Relaxed crystal structures

TlCuSe2 (I-42d), relaxed in PBEsol:
{"group": "I-42d", "cell": {"a": 5.844, "c": 11.766}, "sites": [["Tl", "4a", 0, 0, 0], ["Cu", "4b", 0, 0, 0.5], ["Se", "8d", 0.2987, 0.25, 0.125]]}
